Relaxed surfaces of SmIr15La16O48 (P-1)

Miller indices refer to the conventional cell with roughly a = 11.7 Å, b = 9.6 Å, c = 12.5 Å, alpha = 120.0°, beta = 61.9°, gamma = 90.1°. A slab's termination, or an adsorbate's site, needn't be the most stable one. Unless it was free, the lattice is the bulk crystal's, which may come from another functional.

A (01-1) slab (30 Ir, 32 La, 96 O and 2 Sm atoms), relaxed in r2SCAN with the first 84 atoms held:
160
Lattice="11.337 0 0 -5.202 10.1056 0 0 0 33.6724" pbc="T T F"
O 10.201 0.921 12.242
O 4.478 0.517 12.3
O 7.546 5.538 12.289
O 2.051 5.89 12.313
O 7.407 0.343 12.733
O 3.606 3.378 12.749
O -0.885 5.405 12.739
O 6.636 8.291 12.687
La -0.153 3.166 12.819
La 5.96 3.767 12.858
La 2.922 8.111 12.882
La -2.236 8.776 12.878
O 1.828 1.065 13.174
O 8.605 3.057 13.261
O 4.803 6.088 13.3
O 0.336 8.101 13.305
Sm 0 0 13.916
Ir 5.669 0 13.916
Ir -2.601 5.053 13.916
Ir 3.067 5.053 13.916
O 5.799 2.004 14.528
O 1.332 4.018 14.533
O -2.47 7.048 14.572
O 4.307 9.04 14.659
La 8.371 1.329 14.954
La 3.213 1.995 14.951
La 0.175 6.339 14.975
La 6.288 6.94 15.014
O -0.501 1.815 15.145
O 7.02 4.7 15.094
O 2.529 6.728 15.084
O -1.272 9.762 15.1
O 4.084 4.215 15.519
O -1.411 4.567 15.544
O 1.657 9.588 15.533
O -4.066 9.185 15.591
Ir 5.847 3.336 16.168
Ir 0.167 3.407 16.206
Ir -2.367 8.347 16.246
Ir 3.193 8.37 16.204
O 1.763 2.191 16.83
O 7.607 2.467 16.814
O 4.83 7.221 16.843
O -0.566 7.506 16.86
O 4.71 1.942 17.234
O 3.971 10.038 17.225
O 0.944 5.044 17.266
O -3.528 6.947 17.273
La 0.219 0.379 17.446
La 8.527 4.647 17.436
La 3.295 5.405 17.405
La 0.243 9.735 17.42
O -0.973 2.693 17.827
O 5.922 4.663 17.811
O -2.349 9.729 17.845
O 2.105 7.702 17.884
Ir 2.999 1.636 18.418
Ir 8.65 1.614 18.391
Ir 6.066 6.659 18.437
Ir 0.416 6.681 18.464
O 6.961 0.593 18.972
O 3.144 3.632 19.044
O -1.298 5.602 19.028
O 6.213 8.672 19.01
La 0.538 3.648 19.42
La -2.49 7.916 19.41
La 3.62 8.666 19.436
La 5.771 2.89 19.45
O 1.257 1.348 19.582
O 8.121 3.25 19.59
O 4.356 6.353 19.621
O -0.107 8.362 19.63
O 9.632 0.789 19.995
O 4.235 1.073 20.013
O 1.458 5.828 20.042
O 7.303 6.104 20.026
Ir -2.438 4.888 20.649
Ir -5.107 10.053 20.609
Ir 3.219 4.959 20.687
Ir 0.67 10.031 20.652
O -0.861 3.728 21.311
O 4.982 4.08 21.336
O 2.206 8.812 21.323
O -3.408 9.215 21.264
La 8.542 0.878 7.851
O 1.863 9.114 8.142
O 4.686 8.908 8.345
O -3.737 9.43 8.279
La 2.704 1.236 8.4
O 6.665 1.946 8.427
O 6.93 4.752 8.406
O -0.609 1.707 8.496
O 1.784 3.309 8.512
La 5.499 6.707 8.484
O -1.959 6.868 8.482
La 0.352 7.304 8.554
O 3.064 6.526 8.737
O -0.885 9.416 8.837
Ir 6.04 3.514 9.477
Ir 0.077 3.073 9.597
Ir 3.135 8.399 9.55
Ir -2.519 8.49 9.565
O 4.211 2.348 10.005
O 8.491 0.355 10.094
O 0.232 5.319 10.113
O 7.05 7.432 10.059
La 2.841 4.695 10.246
La -2.506 5.357 10.198
La 5.943 9.878 10.196
La 5.902 0.348 10.265
O 5.224 5.167 10.482
O 2.189 0.157 10.626
O 9.624 3.113 10.605
O 1.367 8.097 10.648
O 6.651 2.493 11.083
O 1.402 2.97 11.12
O -1.508 7.475 11.067
O 4.49 7.976 11.062
Ir 2.979 1.758 11.646
Ir 8.489 1.767 11.604
Ir 0.266 6.712 11.688
Ir 5.969 6.714 11.651
O 5.059 8.639 21.543
La 2.705 1.307 21.705
O 2.093 3.597 21.73
La 5.829 6.382 21.69
O 6.407 1.66 21.84
La 8.815 1.931 21.822
La 0.528 6.987 21.82
O -1.859 6.509 21.892
O -0.479 9.323 22.231
O 0.068 1.139 22.301
O 7.685 4.305 22.342
O 3.316 6.289 22.34
Ir 0.327 3.157 22.811
Ir 3.552 8.41 22.869
Ir 5.826 3.394 23.027
O 0.451 5.08 23.401
O 8.684 0.2 23.47
O 4.077 2.47 23.54
Sm -2.355 8.521 23.607
O -1.341 2.76 23.849
La 6.082 0.267 23.933
La 2.75 4.544 23.929
La -1.952 5.001 23.941
O 2.284 8.025 24.262
O 1.379 2.586 24.441
O 5.273 4.885 24.366
O 4.833 8.073 24.408
Ir 5.95 6.613 24.528
Ir 2.76 1.177 24.566
La 10.721 0.64 24.674
O 6.725 2.811 24.662
O 7.775 6.748 24.653
O -3.742 9.847 24.92
O -1.072 9.944 24.9
O -0.992 7.028 24.96
Ir 0.746 7.47 24.985
Ir 7.877 2.27 25.893
O 9.281 1.593 26.635

A (01-1) slab (30 Ir, 32 La, 96 O and 2 Sm atoms), relaxed in r2SCAN:
160
Lattice="11.337 0 0 -5.202 10.1056 0 0 0 33.7584" pbc="T T F"
O 7.077 0.635 8.399
Ir 8.605 1.883 8.511
O 6.01 8.783 8.518
O 8.784 3.664 8.633
O 4.652 5.729 8.579
Ir 6.066 6.926 8.676
La 5.494 2.688 8.809
O 3.198 3.362 8.796
La 0.718 3.848 8.832
La 2.922 8.328 8.789
O -0.899 5.9 8.94
O 0.529 8.357 8.873
La -1.722 8.127 9.003
O 0.8 1.562 9.13
O 4.369 0.766 9.218
O 1.959 6.046 9.206
O 9.344 0.374 9.523
O 7.728 6.524 9.555
Ir 3.458 4.98 10.014
Ir 0.811 9.994 10.014
Ir 6.053 10.062 10.042
Ir -2.279 5.009 10.067
O -3.347 9.388 10.479
La 2.64 1.553 10.742
O -0.8 3.744 10.69
O 5.144 3.94 10.696
O 2.241 8.686 10.859
O 1.893 3.868 11.086
O 6.541 1.585 11.163
La 0.777 6.706 11.193
O -0.417 9.084 11.328
O -1.697 6.421 11.351
O 5.269 8.57 11.352
La 8.932 1.952 11.487
La 5.99 6.203 11.539
O 0.098 1.251 11.742
O 3.468 6.274 11.717
O 7.786 4.217 11.755
Sm -2.302 8.399 12.302
Ir 0.319 3.249 12.375
Ir 6.011 3.181 12.378
Ir 3.49 8.234 12.41
O 4.183 2.179 12.855
O 8.66 0.147 13.027
O 0.532 5.228 13.05
O 7.351 7.231 13.196
La 6.077 0.077 13.304
La 3.116 4.476 13.413
La -2.055 5.194 13.522
O 1.668 7.901 13.491
La 6.133 9.66 13.471
O -1.361 2.898 13.613
O 5.488 4.86 13.614
O -2.757 10.099 13.6
O 6.943 2.265 13.985
O 1.487 2.745 14.005
O -1.11 7.469 14.001
O 4.662 7.78 14.038
Ir 8.753 1.504 14.645
Ir 3.094 1.593 14.604
Ir 6.167 6.548 14.699
Ir 0.57 6.564 14.683
O 4.698 0.375 15.219
O 10.522 0.672 15.312
O 7.787 5.387 15.329
O 2.36 5.689 15.279
O 7.617 0.11 15.663
O 3.872 3.24 15.681
O -0.592 5.16 15.739
O 6.916 8.217 15.719
La 6.232 3.572 15.836
La 3.168 7.925 15.849
La 0.116 2.847 15.922
La -2.039 8.665 15.877
O 1.962 0.88 16.26
O 8.847 2.846 16.282
O 5.039 5.895 16.339
O 0.576 7.93 16.28
Ir 0.716 9.939 16.835
Ir -2.329 4.84 16.924
Ir 3.344 4.872 16.887
Ir -4.957 9.907 16.871
O 4.685 8.884 17.42
O 6.079 1.827 17.476
O 1.628 3.794 17.498
O -2.189 6.849 17.479
La 3.473 1.826 17.836
La 8.695 1.101 17.922
La 0.426 6.114 17.881
La 6.557 6.854 17.909
O 2.808 6.562 18.04
O -1.021 9.619 18.019
O -0.283 1.433 18.077
O 7.31 4.563 18.095
O 4.404 4.002 18.447
O 1.937 9.392 18.429
O -1.108 4.298 18.54
O -3.973 9.09 18.48
Ir 6.173 3.169 19.113
Ir -2.183 8.215 19.076
Ir 3.557 8.231 19.06
Ir 0.495 3.081 19.154
O 5.063 6.999 19.72
O 2.103 1.929 19.753
O 7.983 2.409 19.774
O -0.503 7.31 19.757
O 4.95 1.776 20.145
O 4.237 9.919 20.145
O 1.144 4.68 20.158
La 0.442 9.585 20.237
La 0.474 0.198 20.345
La 3.591 5.119 20.288
O -3.28 6.878 20.268
La 8.849 4.596 20.454
O 2.373 7.548 20.562
O 6.266 4.526 20.731
O -2.145 9.551 20.709
O -0.594 2.495 20.904
Ir 6.235 6.545 21.349
Ir 3.27 1.424 21.383
Ir 8.915 1.493 21.381
Sm 0.69 6.38 21.457
O 7.14 0.457 22.003
O 3.492 3.423 22.017
O 6.256 8.505 22.041
La 3.734 8.576 22.219
La 5.995 2.722 22.272
O -1.196 5.695 22.431
O 4.456 6.209 22.406
O 0.084 8.358 22.408
O 8.385 3.088 22.595
La -2.39 8.073 22.566
O 1.697 0.805 22.672
O 7.483 6.093 22.9
La 0.949 3.12 23.016
O 9.783 0.733 23.063
O 4.39 0.929 23.069
O 1.735 5.391 23.279
Ir 3.672 4.717 23.716
Ir -2.424 4.785 23.744
Ir 0.667 9.77 23.691
Ir 6.266 9.799 23.745
O 5.582 4.299 24.236
O 1.996 8.255 24.204
O -0.779 3.908 24.54
O 2.79 3.111 24.628
O -3.572 8.734 24.553
La 0.11 6.652 24.756
O -0.714 8.879 24.818
La 2.871 0.825 24.927
La 9.432 1.985 24.95
O -2.142 6.422 24.885
O 0.391 1.311 24.962
La 6.802 6.451 24.97
O 6.142 1.01 25.126
Ir 3.659 7.853 25.083
Ir 6.322 2.79 25.247
O 3.714 5.996 25.24
O 5.073 9.05 25.179
O 7.85 4.039 25.36

A (01-1) slab (30 Ir, 32 La, 96 O and 2 Sm atoms), relaxed in r2SCAN with the first 80 atoms held:
160
Lattice="11.337 0 0 -5.202 10.1056 0 0 0 33.3205" pbc="T T F"
O 6.636 8.291 12.305
O 7.407 0.343 12.35
La -0.153 3.166 12.437
O 3.606 3.378 12.366
O -0.885 5.405 12.357
La 5.96 3.767 12.476
La 2.922 8.111 12.499
La -2.236 8.776 12.496
O 1.828 1.065 12.791
O 8.605 3.057 12.879
O 4.803 6.088 12.918
O 0.336 8.101 12.922
Sm 0 0 13.534
Ir 5.669 0 13.534
Ir -2.601 5.053 13.534
Ir 3.067 5.053 13.534
O 5.799 2.004 14.145
O 1.332 4.018 14.15
O -2.47 7.048 14.189
O 4.307 9.04 14.276
La 8.371 1.329 14.572
La 3.213 1.995 14.568
La 0.175 6.339 14.592
La 6.288 6.94 14.631
O 7.02 4.7 14.711
O 2.529 6.728 14.702
O -1.272 9.762 14.717
O -0.501 1.815 14.763
O 4.084 4.215 15.137
O -1.411 4.567 15.162
O -4.066 9.185 15.209
O 1.657 9.588 15.15
Ir 5.847 3.336 15.786
Ir 0.167 3.407 15.823
Ir 3.193 8.37 15.821
Ir -2.367 8.347 15.864
O 1.763 2.191 16.447
O 7.607 2.467 16.431
O 4.83 7.221 16.46
O -0.566 7.506 16.478
O 3.971 10.038 16.843
O 4.71 1.942 16.852
O 0.944 5.044 16.883
O -3.528 6.947 16.891
La 3.295 5.405 17.023
La 0.243 9.735 17.037
La 0.219 0.379 17.063
La 8.527 4.647 17.053
O -0.973 2.693 17.445
O 5.922 4.663 17.429
O 2.105 7.702 17.501
O -2.349 9.729 17.463
Ir 2.999 1.636 18.036
Ir 8.65 1.614 18.009
Ir 0.416 6.681 18.082
Ir 6.066 6.659 18.055
O 6.961 0.593 18.589
O -1.298 5.602 18.645
O 6.213 8.672 18.628
O 3.144 3.632 18.662
La 0.538 3.648 19.037
La -2.49 7.916 19.027
La 5.771 2.89 19.068
La 3.62 8.666 19.053
O 1.257 1.348 19.2
O 8.121 3.25 19.207
O 4.356 6.353 19.238
O -0.107 8.362 19.248
O 9.632 0.789 19.613
O 4.235 1.073 19.63
O 7.303 6.104 19.643
O 1.458 5.828 19.659
Ir -5.107 10.053 20.227
Ir -2.438 4.888 20.267
Ir 3.219 4.959 20.305
Ir 0.67 10.031 20.269
O -0.861 3.728 20.929
O 2.206 8.812 20.94
O -3.408 9.215 20.882
O 4.982 4.08 20.953
La 8.676 1.44 7.831
O 6.512 2.002 7.942
La 0.42 6.522 7.866
O 6.69 4.855 7.997
O -1.766 7.065 7.975
O -1.587 9.915 8.024
O 1.373 4.038 8.113
O 4.468 9.071 8.1
La 2.088 1.783 8.344
La 5.148 6.786 8.325
O -0.316 1.563 8.427
O 2.775 6.607 8.433
Ir -0.389 3.515 9.027
Ir 2.688 8.56 9.021
Ir 5.855 3.551 9.066
Ir -2.408 8.621 9.11
La 5.511 0.387 9.589
O 4.002 2.511 9.583
La -2.758 5.448 9.58
O 7.048 7.513 9.632
O 8.082 0.392 9.717
O -0.15 5.444 9.752
O 9.157 3.074 9.876
O 0.891 8.104 9.876
La 2.726 4.755 10.142
La 5.787 9.766 10.054
O 2.089 0.164 10.224
O 5.115 5.158 10.19
O 6.412 2.405 10.639
O 1.448 2.796 10.669
O -1.794 7.452 10.651
O 4.498 7.804 10.666
Ir 8.294 1.782 11.199
Ir 3.006 1.712 11.29
Ir 6.029 6.675 11.284
Ir 0.056 6.82 11.256
O 7.622 5.424 11.848
O 4.548 0.394 11.861
O 10.076 0.976 11.852
O 1.895 5.963 11.966
O 2.098 3.531 21.186
O 5.027 8.655 21.2
La 2.775 1.29 21.41
O 6.451 1.637 21.445
La 5.792 6.392 21.365
La 8.862 1.896 21.515
O -1.879 6.513 21.458
La 0.535 7.024 21.533
O -0.561 9.428 21.83
O 0.129 1.125 21.891
O 3.22 6.331 21.905
O 7.805 4.229 21.951
Ir 0.434 3.14 22.346
Ir 3.415 8.414 22.479
Ir 5.927 3.398 22.587
O 0.599 5.026 22.906
O 4.213 2.372 23.132
Sm -2.418 8.344 23.125
O 8.571 0.188 23.15
La 5.993 0.345 23.521
O -1.163 2.673 23.482
O 1.683 8.208 23.465
La -1.74 4.961 23.587
O 5.391 5.119 23.591
La 3.032 4.7 23.661
O 1.642 2.757 23.838
O -0.53 7.247 23.974
O 4.545 7.924 23.954
Ir 6.186 7.015 24.067
O 6.821 2.899 24.221
O 7.985 6.43 24.157
O -4.327 8.781 24.265
La 10.74 0.434 24.372
O -1.355 10.047 24.502
Ir 2.642 1.334 24.609
Ir 1.138 7.005 24.903
Ir 7.88 2.247 25.467
O 1.953 5.685 25.69
O 1.353 0.955 25.779
O 9.155 1.407 26.251

A (01-1) slab (30 Ir, 32 La, 96 O and 2 Sm atoms), relaxed in r2SCAN with the first 80 atoms held:
160
Lattice="11.337 0 0 -5.202 10.1056 0 0 0 33.3205" pbc="T T F"
O 6.636 8.291 12.305
O 7.407 0.343 12.35
La -0.153 3.166 12.437
O 3.606 3.378 12.366
O -0.885 5.405 12.357
La 5.96 3.767 12.476
La 2.922 8.111 12.499
La -2.236 8.776 12.496
O 1.828 1.065 12.791
O 8.605 3.057 12.879
O 4.803 6.088 12.918
O 0.336 8.101 12.922
Sm 0 0 13.534
Ir 5.669 0 13.534
Ir -2.601 5.053 13.534
Ir 3.067 5.053 13.534
O 5.799 2.004 14.145
O 1.332 4.018 14.15
O -2.47 7.048 14.189
O 4.307 9.04 14.276
La 8.371 1.329 14.572
La 3.213 1.995 14.568
La 0.175 6.339 14.592
La 6.288 6.94 14.631
O 7.02 4.7 14.711
O 2.529 6.728 14.702
O -1.272 9.762 14.717
O -0.501 1.815 14.763
O 4.084 4.215 15.137
O -1.411 4.567 15.162
O -4.066 9.185 15.209
O 1.657 9.588 15.15
Ir 5.847 3.336 15.786
Ir 0.167 3.407 15.823
Ir 3.193 8.37 15.821
Ir -2.367 8.347 15.864
O 1.763 2.191 16.447
O 7.607 2.467 16.431
O 4.83 7.221 16.46
O -0.566 7.506 16.478
O 3.971 10.038 16.843
O 4.71 1.942 16.852
O 0.944 5.044 16.883
O -3.528 6.947 16.891
La 3.295 5.405 17.023
La 0.243 9.735 17.037
La 0.219 0.379 17.063
La 8.527 4.647 17.053
O -0.973 2.693 17.445
O 5.922 4.663 17.429
O 2.105 7.702 17.501
O -2.349 9.729 17.463
Ir 2.999 1.636 18.036
Ir 8.65 1.614 18.009
Ir 0.416 6.681 18.082
Ir 6.066 6.659 18.055
O 6.961 0.593 18.589
O -1.298 5.602 18.645
O 6.213 8.672 18.628
O 3.144 3.632 18.662
La 0.538 3.648 19.037
La -2.49 7.916 19.027
La 5.771 2.89 19.068
La 3.62 8.666 19.053
O 1.257 1.348 19.2
O 8.121 3.25 19.207
O 4.356 6.353 19.238
O -0.107 8.362 19.248
O 9.632 0.789 19.613
O 4.235 1.073 19.63
O 7.303 6.104 19.643
O 1.458 5.828 19.659
Ir -5.107 10.053 20.227
Ir -2.438 4.888 20.267
Ir 3.219 4.959 20.305
Ir 0.67 10.031 20.269
O -0.861 3.728 20.929
O 2.206 8.812 20.94
O -3.408 9.215 20.882
O 4.982 4.08 20.953
La 8.699 1.442 7.821
La 0.437 6.497 7.857
O 6.524 1.987 7.965
O 6.699 4.844 8.005
O -1.749 7.055 7.993
O -1.568 9.905 8.037
O 1.402 4.033 8.104
O 4.488 9.064 8.082
La 2.101 1.779 8.344
La 5.152 6.785 8.326
O -0.3 1.557 8.418
O 2.777 6.599 8.433
Ir -0.372 3.511 9.019
Ir 2.705 8.558 9.013
Ir 5.863 3.543 9.074
Ir -2.394 8.614 9.119
La 5.538 0.373 9.598
O 4.014 2.502 9.588
La -2.743 5.435 9.585
O 7.058 7.509 9.634
O 8.188 0.38 9.724
O -0.093 5.432 9.76
O 9.157 3.066 9.852
O 0.909 8.103 9.882
La 5.777 9.772 10.048
La 2.725 4.752 10.142
O 2.096 0.157 10.225
O 5.121 5.152 10.191
O 6.419 2.398 10.642
O 1.45 2.791 10.668
O -1.787 7.443 10.655
O 4.501 7.801 10.664
Ir 8.299 1.785 11.202
Ir 3.009 1.709 11.291
Ir 6.032 6.675 11.283
Ir 0.062 6.818 11.259
O 7.622 5.424 11.848
O 4.551 0.394 11.86
O 10.079 0.982 11.856
O 1.898 5.964 11.968
O 2.1 3.53 21.189
O 5.028 8.654 21.199
La 2.775 1.293 21.415
O 6.453 1.637 21.443
La 5.793 6.393 21.36
La 8.864 1.9 21.516
O -1.878 6.513 21.457
La 0.534 7.02 21.535
O -0.561 9.428 21.829
O 0.14 1.116 21.898
O 3.222 6.329 21.904
O 7.808 4.228 21.951
Ir 0.435 3.136 22.351
Ir 3.414 8.411 22.478
Ir 5.931 3.397 22.586
O 0.598 5.027 22.909
O 8.572 0.184 23.144
O 4.222 2.376 23.134
Sm -2.417 8.346 23.128
La 5.985 0.347 23.525
O -1.163 2.669 23.487
O 1.68 8.207 23.462
La -1.736 4.96 23.587
O 5.398 5.117 23.588
La 3.032 4.701 23.665
O 1.657 2.763 23.844
O -0.533 7.247 23.975
O 4.535 7.904 23.957
Ir 6.184 7.009 24.069
O 6.825 2.896 24.218
O 7.985 6.429 24.16
O -4.337 8.772 24.263
La 10.732 0.433 24.367
O -1.357 10.04 24.499
Ir 2.621 1.317 24.618
Ir 1.136 7.009 24.905
Ir 7.881 2.241 25.465
O 1.959 5.695 25.693
O 1.339 0.933 25.789
O 9.152 1.397 26.252

A (100) slab (30 Ir, 32 La, 96 O and 2 Sm atoms), relaxed in r2SCAN with the first 94 atoms held:
160
Lattice="9.6579 0 0 3.4399 10.8025 0 0 0 35.4443" pbc="T T F"
Ir 9.437 0.747 12.107
Ir 11.176 6.13 12.184
La 6.346 10.474 12.316
O 9.851 7.775 12.454
O 3.682 1.891 12.696
O 11.571 10.115 12.841
O 5.03 8.136 12.963
La 4.588 5.542 13.052
O 8.533 2.266 13.233
O 9.861 4.893 13.191
Ir 7.888 4.272 13.347
Ir 9.608 9.674 13.347
O 5.915 3.651 13.503
O 7.243 6.279 13.461
La 1.531 3.002 13.642
O 1.088 0.409 13.731
O 7.645 9.232 13.853
O 2.437 6.654 13.998
O 5.925 0.77 14.241
La 3.213 8.873 14.378
Ir 4.601 2.414 14.511
Ir 6.339 7.798 14.588
La 9.478 6.679 14.816
O 3.298 4.026 14.892
O 10.222 8.913 15.219
O 5.039 6.364 15.312
La 7.817 1.726 15.413
O 8.166 4.321 15.433
O 3.306 1.152 15.58
O 5.427 9.282 15.745
Ir 1.342 0.479 15.811
Ir 3.089 5.891 15.839
O 10.388 2.503 15.865
O 12.47 10.612 16.049
La 8.024 10.025 16.142
O 7.636 7.435 16.216
O 5.496 2.831 16.28
O 10.796 5.482 16.332
O 2.868 7.734 16.725
La 6.331 5.151 16.793
Ir 9.518 3.999 17.035
Ir 11.161 9.311 17.049
La 2.859 2.915 17.235
O 6.49 0.069 17.403
O 8.234 2.625 17.728
O 3.704 5.146 17.716
O 1.545 0.569 17.897
La 4.597 8.774 17.975
O 9.84 8.12 18.112
O 8.514 5.468 18.197
Sm 6.152 2.096 18.301
Ir 7.872 7.497 18.301
O 7.229 9.526 18.405
O 5.903 6.874 18.49
La 11.146 6.22 18.627
O 10.758 3.623 18.705
O 4.07 1.566 18.874
O 12.039 9.848 18.886
O 5.813 4.122 19.199
La 9.444 1.277 19.367
Ir 2.785 0.192 19.567
Ir 4.582 5.683 19.553
La 9.412 9.843 19.809
O 3.217 7.26 19.877
O 6.807 1.361 20.322
O 4.947 9.512 20.27
O 8.107 7.559 20.387
La 7.719 4.968 20.461
O 3.273 4.382 20.553
O 1.916 1.688 20.737
Ir 1.303 3.712 20.791
Ir 2.996 9.103 20.764
O 10.317 5.712 20.858
O 8.997 3.039 21.023
La 4.486 2.465 21.189
O 7.577 10.673 21.17
O 10.704 8.63 21.29
O 5.522 6.081 21.383
O 9.005 0.166 21.711
La 6.265 8.315 21.786
Ir 9.404 7.196 22.015
Ir 7.703 1.777 22.092
La 2.873 6.121 22.224
O 6.378 3.421 22.362
O 3.648 8.34 22.604
O 8.098 5.762 22.749
O 1.557 3.783 22.871
La 1.114 1.189 22.96
O 6.388 0.54 23.099
O 8.5 8.715 23.141
Ir 6.135 5.32 23.255
Ir 7.855 10.721 23.255
O 3.77 1.926 23.369
O 5.882 10.101 23.411
O 10.704 6.152 7.608
Sm 8.829 7.028 7.72
La 4.312 2.537 8.25
O 4.796 4.758 8.253
O 9.322 1.658 8.435
O 5.617 0.394 8.537
O 11.681 10.068 8.507
O 6.831 2.969 8.633
Ir 7.437 1.068 8.713
La 4.353 10.439 8.722
O 7.711 5.645 8.947
La 2.857 5.966 9.021
O 4.11 8.095 8.955
O 2.24 3.501 9.095
O 8.938 8.438 9.352
Ir 7.706 10.069 9.359
La 9.49 3.679 9.624
O 2.993 0.878 9.694
Ir 6.184 4.532 9.729
O 4.843 3.13 10.446
O 10.246 5.888 10.422
O 6.566 8.831 10.492
La 10.938 9.204 10.54
O 8.025 0.929 10.671
O 5.48 6.12 10.847
Ir 2.883 2.702 10.87
Ir 4.715 8.037 10.869
O 4.072 10.035 10.985
O 2.799 7.346 11.15
La 7.974 6.805 11.154
O 0.925 2.278 11.347
O 7.659 4.219 11.265
O 8.922 10.383 11.611
La 6.233 1.851 11.876
O 2.754 4.479 11.903
O 10.675 6.937 23.55
La 11.141 9.358 23.6
O 4.209 4.946 23.796
O 8.581 2.394 23.935
O 5.931 7.232 24.134
La 9.6 4.692 24.26
Ir 2.944 3.478 24.471
Ir 4.63 8.876 24.48
La 6.073 2.242 24.72
O 12.97 10.467 24.886
O 1.622 2.034 25.128
O 6.639 4.572 25.116
O 4.67 0.027 25.284
O 2.16 5.098 25.509
La 7.625 8.168 25.527
Ir 9.364 1.66 25.758
O 3.433 7.677 25.82
O 4.196 3.101 26.087
La 4.654 5.636 26.1
O 9.277 6.343 26.198
Ir 11.241 6.817 26.227
O 5.649 9.443 26.216
O 7.514 1.13 26.367
O 9.264 3.555 26.411
La 3.01 1.018 26.582
Ir 7.88 4.968 26.575
Ir 10.394 10.2 26.75
O 6.609 6.568 26.923
O 10.586 8.416 26.867
La 3.537 9.615 27.259
O 0.75 0.919 27.409

A (101) slab (30 Ir, 32 La, 96 O and 2 Sm atoms), relaxed in r2SCAN with the first 88 atoms held:
160
Lattice="9.6579 0 0 3.4731 10.8223 0 0 0 35.1534" pbc="T T F"
O 10.219 3.203 12.052
O 5.803 5.797 12.099
O 8.504 0.84 12.436
La 5.007 3.524 12.552
Ir 1.87 4.643 12.841
Ir 3.628 10.039 12.78
La 8.435 5.706 12.96
O 4.925 8.403 13.103
O 7.605 3.46 13.393
O 3.192 6.095 13.504
O 9.814 8.056 13.582
La 10.159 10.663 13.681
O 1.46 0.467 13.798
O 2.81 3.127 13.942
Ir 3.423 1.107 13.998
Ir 5.16 6.518 13.998
O 7.51 9.909 14.055
O 5.386 1.748 14.199
La 9.819 2.373 14.316
O 10.164 4.98 14.415
O 7.128 6.942 14.493
O 12.373 9.577 14.604
O 5.395 4.634 14.894
La 11.543 7.33 15.037
Ir 6.692 2.997 15.217
Ir 8.449 8.394 15.156
La 5.313 9.512 15.445
O 8.001 1.374 15.561
O 4.517 7.239 15.898
O 9.759 9.833 15.944
O 3.18 1.053 16.096
La 3.554 3.657 16.149
O 7.992 4.237 16.238
O 9.327 6.928 16.386
O 0.937 2.918 16.501
Ir 9.942 4.91 16.459
Ir 11.729 10.32 16.462
O 2.236 5.526 16.636
O 7.218 8.698 16.727
La 6.7 6.082 16.753
O 4.034 10.803 16.985
O 5.788 2.577 17.06
La 5.072 0.364 17.443
O 11.931 8.446 17.383
Ir 1.856 1.467 17.71
Ir 3.513 6.767 17.71
La 8.444 2.499 17.899
O 4.866 5.17 18.06
O 7.643 0.263 18.337
O 3.17 2.887 18.438
O 9.734 4.793 18.548
La 10.172 7.385 18.622
O 4.798 7.953 18.689
O 2.751 0.015 18.803
Ir 5.143 3.28 18.943
Sm 6.88 8.691 18.943
O 7.536 6.545 19.084
O 8.962 9.429 19.198
O 10.211 1.766 19.339
La 3.587 9.997 19.265
O 7.116 3.672 19.449
O 2.644 6.297 19.55
O 5.421 1.39 19.827
La 1.843 4.061 19.988
Ir 8.431 5.092 20.176
Ir 10.247 10.615 20.177
La 5.215 6.195 20.443
O 11.487 8.936 20.504
O 4.498 3.983 20.826
O 9.726 6.579 20.902
La 3.586 0.478 21.134
O 6.541 8.684 21.16
O 8.051 1.034 21.251
Ir 10.002 1.65 21.428
O 9.35 3.642 21.385
Ir 11.689 7.062 21.425
O 4.433 10.454 21.501
O 2.294 2.322 21.649
La 6.733 2.903 21.738
O 7.106 5.507 21.791
O 4.001 7.549 21.942
O 9.243 10.143 21.989
O 2.286 5.186 22.326
La 8.447 7.87 22.442
Ir 3.594 3.562 22.67
Ir 5.31 8.988 22.731
La 11.875 10.052 22.85
O 4.892 1.926 22.993
O 4.026 8.683 7.597
O 1.517 0.214 7.665
Ir 0.672 1.684 8.216
La 8.603 8.984 8.249
Ir 12.189 8.056 8.363
Ir 5.523 9.429 8.537
O 7.985 6.756 8.574
O 6.331 0.388 8.696
O 1.231 3.526 8.787
La 6.673 2.918 8.901
Sm 3.455 4.257 8.899
O 2.47 6.264 9.134
O 4.269 2.266 9.297
O 5.539 4.985 9.265
La 9.831 5.611 9.466
O 10.415 8.214 9.488
O 8.805 2.039 9.575
O 7.207 10.153 9.595
O 5.646 7.901 9.85
La 11.725 10.501 10.081
Ir 6.844 6.275 10.221
Ir 5.107 0.718 10.312
O 8.029 4.516 10.552
La 1.924 1.843 10.776
O 4.525 10.492 11.034
O 6.342 2.194 11.075
O 3.119 4.307 11.18
La 3.732 6.91 11.179
O 8.104 7.517 11.331
Ir 8.292 2.694 11.529
Ir 10.077 8.109 11.534
O 9.528 10.096 11.455
O 10.562 6.072 11.675
O 12.034 8.735 11.772
La 6.708 9.356 11.825
O 3.779 1.116 11.941
O 11.119 7.81 23.34
O 6.597 10.478 23.419
O 9.781 1.583 23.5
La 10.127 4.159 23.492
O 4.938 4.791 23.636
O 6.264 7.479 23.816
Ir 5.108 0.072 23.886
O 7.522 3.475 23.918
Ir 6.894 5.444 23.866
O 8.816 6.116 24.072
O 4.11 9.683 24.223
O 7.07 0.522 24.328
La 3.569 6.562 24.39
O 2.647 3.178 24.47
O 8.809 9.027 24.912
La 1.915 0.898 25.116
Ir 8.369 1.947 25.051
O 11.183 5.621 25.191
Ir 10.059 7.345 25.173
La 5.18 3.167 25.447
O 4.541 0.808 25.729
O 9.71 3.361 25.745
O 6.568 5.37 25.9
La 6.751 7.957 26.045
Ir 3.57 9.237 26.076
O 9.072 0.389 26.196
O 11.355 8.568 26.161
O 4.408 7.493 26.291
Ir 1.926 4.085 26.471
O 3.669 4.726 26.49
O 5.443 9.875 26.483
La 10.171 10.672 26.508
O 7.104 2.345 26.649
O 8.89 6.944 26.816
La 8.412 4.699 27.007
O 1.307 3.8 28.076
